Relaxed structures from a DFT study of these cases:
- Ru (P63/mmc)
- pseudomorphic Ru on Au(100)

They can include metastable forms and reference structures, such as a clean host or a free molecule. Learned potentials proposed many of the starting structures, and made any amorphous part.

Whole layers (Au9Ru, net moment 2.4 μB), relaxed in r2SCAN+rVV10 with the first 2 atoms held:
10
Lattice="2.8996 0 0 0 2.8996 0 0 0 38.4" pbc="T T F"
Au 0 0 2
Au 1.45 1.45 4.05
Au 0 0 6.1
Au 1.45 1.45 8.157
Au 0 0 10.211
Au 1.45 1.45 12.268
Au 0 0 14.32
Au 1.45 1.45 16.377
Au 0 0 18.454
Ru 1.45 1.45 20.341

Whole layers (Au9Ru, net moment 1.9 μB), relaxed in PBEsol with the first 2 atoms held:
10
Lattice="2.8872 0 0 0 2.8872 0 0 0 38.236" pbc="T T F"
Au 0 0 1.991
Au 1.444 1.444 4.033
Au 0 0 6.071
Au 1.444 1.444 8.115
Au 0 0 10.158
Au 1.444 1.444 12.203
Au 0 0 14.246
Au 1.444 1.444 16.291
Au 0 0 18.346
Ru 1.444 1.444 20.189

Whole layers (Au9Ru, net moment 2 μB), relaxed in rev-vdW-DF2 with the first 2 atoms held:
10
Lattice="2.9225 0 0 0 2.9225 0 0 0 38.7026" pbc="T T F"
Au 0 0 2.016
Au 1.461 1.461 4.082
Au 0 0 6.145
Au 1.461 1.461 8.215
Au 0 0 10.284
Au 1.461 1.461 12.354
Au 0 0 14.422
Au 1.461 1.461 16.492
Au 0 0 18.573
Ru 1.461 1.461 20.438

Whole layers (Au9Ru, net moment 2.3 μB), relaxed in RPBE with the first 2 atoms held:
10
Lattice="2.9686 0 0 0 2.9686 0 0 0 39.3132" pbc="T T F"
Au 0 0 2.048
Au 1.484 1.484 4.147
Au 0 0 6.243
Au 1.484 1.484 8.347
Au 0 0 10.449
Au 1.484 1.484 12.554
Au 0 0 14.654
Au 1.484 1.484 16.759
Au 0 0 18.878
Ru 1.484 1.484 20.76

Whole layers (Au9Ru2, net moment 1.4 μB), relaxed in r2SCAN+rVV10 with the first 2 atoms held:
11
Lattice="2.8996 0 0 0 2.8996 0 0 0 38.4" pbc="T T F"
Au 0 0 2
Au 1.45 1.45 4.05
Au 0 0 6.101
Au 1.45 1.45 8.155
Au 0 0 10.209
Au 1.45 1.45 12.264
Au 0 0 14.316
Au 1.45 1.45 16.369
Au 0 0 18.429
Ru 1.45 1.45 20.468
Ru 0 0 21.92

Whole layers (Au9Ru2, net moment 0.7 μB), relaxed in PBEsol with the first 2 atoms held:
11
Lattice="2.8872 0 0 0 2.8872 0 0 0 38.236" pbc="T T F"
Au 0 0 1.991
Au 1.444 1.444 4.033
Au 0 0 6.072
Au 1.444 1.444 8.115
Au 0 0 10.159
Au 1.444 1.444 12.204
Au 0 0 14.245
Au 1.444 1.444 16.289
Au 0 0 18.34
Ru 1.444 1.444 20.366
Ru 0 0 21.82

Whole layers (Au9Ru2, net moment 0.8 μB), relaxed in rev-vdW-DF2 with the first 2 atoms held:
11
Lattice="2.9225 0 0 0 2.9225 0 0 0 38.7026" pbc="T T F"
Au 0 0 2.016
Au 1.461 1.461 4.082
Au 0 0 6.148
Au 1.461 1.461 8.218
Au 0 0 10.288
Au 1.461 1.461 12.359
Au 0 0 14.426
Au 1.461 1.461 16.496
Au 0 0 18.574
Ru 1.461 1.461 20.617
Ru 0 0 22.064

Whole layers (Au9Ru2, net moment 1.1 μB), relaxed in RPBE with the first 2 atoms held:
11
Lattice="2.9686 0 0 0 2.9686 0 0 0 39.3132" pbc="T T F"
Au 0 0 2.048
Au 1.484 1.484 4.147
Au 0 0 6.245
Au 1.484 1.484 8.35
Au 0 0 10.453
Au 1.484 1.484 12.559
Au 0 0 14.66
Au 1.484 1.484 16.765
Au 0 0 18.877
Ru 1.484 1.484 20.955
Ru 0 0 22.387

Whole layers (Au9Ru3, net moment 2.8 μB), relaxed in r2SCAN+rVV10 with the first 2 atoms held:
12
Lattice="2.8996 0 0 0 2.8996 0 0 0 38.4" pbc="T T F"
Au 0 0 2
Au 1.45 1.45 4.05
Au 0 0 6.1
Au 1.449 1.449 8.154
Au 2.899 2.899 10.208
Au 1.449 1.449 12.262
Au 2.898 2.898 14.315
Au 1.448 1.448 16.366
Au 2.898 2.898 18.417
Ru 1.448 1.448 20.375
Ru 2.897 2.897 22.041
Ru 1.447 1.447 23.688

Whole layers (Au9Ru3, net moment 0.8 μB), relaxed in PBEsol with the first 2 atoms held:
12
Lattice="2.8872 0 0 0 2.8872 0 0 0 38.236" pbc="T T F"
Au 0 0 1.991
Au 1.444 1.444 4.033
Au 0 0 6.071
Au 1.444 1.444 8.115
Au 0 0 10.158
Au 1.443 1.443 12.202
Au 0 0 14.245
Au 1.443 1.443 16.286
Au 0 0 18.327
Ru 1.443 1.443 20.252
Ru 0 0 21.96
Ru 1.443 1.443 23.577

Whole layers (Au9Ru3, net moment 0.9 μB), relaxed in rev-vdW-DF2 with the first 2 atoms held:
12
Lattice="2.9225 0 0 0 2.9225 0 0 0 38.7026" pbc="T T F"
Au 0 0 2.016
Au 1.461 1.461 4.082
Au 0 0 6.146
Au 1.461 1.461 8.216
Au 0 0 10.286
Au 1.461 1.461 12.355
Au 2.922 2.922 14.424
Au 1.461 1.461 16.491
Au 2.922 2.922 18.556
Ru 1.461 1.461 20.501
Ru 0 0 22.201
Ru 1.461 1.461 23.825

Whole layers (Au9Ru3, net moment 1.5 μB), relaxed in RPBE with the first 2 atoms held:
12
Lattice="2.9686 0 0 0 2.9686 0 0 0 39.3132" pbc="T T F"
Au 0 0 2.048
Au 1.484 1.484 4.147
Au 0 0 6.244
Au 1.484 1.484 8.349
Au 0 0 10.453
Au 1.484 1.484 12.556
Au 0 0 14.66
Au 1.484 1.484 16.76
Au 0 0 18.86
Ru 1.485 1.485 20.837
Ru 0 0 22.514
Ru 1.485 1.485 24.132

Whole layers (Au9Ru, net moment 2.1 μB), relaxed in r2SCAN+rVV10 with the first 2 atoms held:
10
Lattice="2.8996 0 0 0 2.8996 0 0 0 38.4" pbc="T T F"
Au 0 0 2
Au 1.45 1.45 4.05
Au 0 0 6.099
Au 1.45 1.45 8.153
Au 0 0 10.206
Au 1.45 1.45 12.258
Au 0 0 14.313
Au 1.45 1.45 16.371
Ru 0 0 18.285
Au 1.45 1.45 20.157

Whole layers (Au9Ru, net moment 1.4 μB), relaxed in PBEsol with the first 2 atoms held:
10
Lattice="2.8872 0 0 0 2.8872 0 0 0 38.236" pbc="T T F"
Au 0 0 1.991
Au 1.444 1.444 4.033
Au 0 0 6.069
Au 1.444 1.444 8.114
Au 0 0 10.156
Au 1.444 1.444 12.201
Au 0 0 14.247
Au 1.444 1.444 16.291
Ru 0 0 18.165
Au 1.444 1.444 19.986

Whole layers (Au9Ru, net moment 1.6 μB), relaxed in rev-vdW-DF2 with the first 2 atoms held:
10
Lattice="2.9225 0 0 0 2.9225 0 0 0 38.7026" pbc="T T F"
Au 0 0 2.016
Au 1.461 1.461 4.082
Au 0 0 6.145
Au 1.461 1.461 8.216
Au 0 0 10.284
Au 1.461 1.461 12.353
Au 0 0 14.425
Au 1.461 1.461 16.495
Ru 0 0 18.386
Au 1.461 1.461 20.234

Whole layers (Au9Ru, net moment 1.9 μB), relaxed in RPBE with the first 2 atoms held:
10
Lattice="2.9686 0 0 0 2.9686 0 0 0 39.3132" pbc="T T F"
Au 0 0 2.048
Au 1.484 1.484 4.147
Au 0 0 6.243
Au 1.484 1.484 8.347
Au 0 0 10.45
Au 1.484 1.484 12.55
Au 0 0 14.657
Au 1.484 1.484 16.763
Ru 0 0 18.68
Au 1.484 1.484 20.549
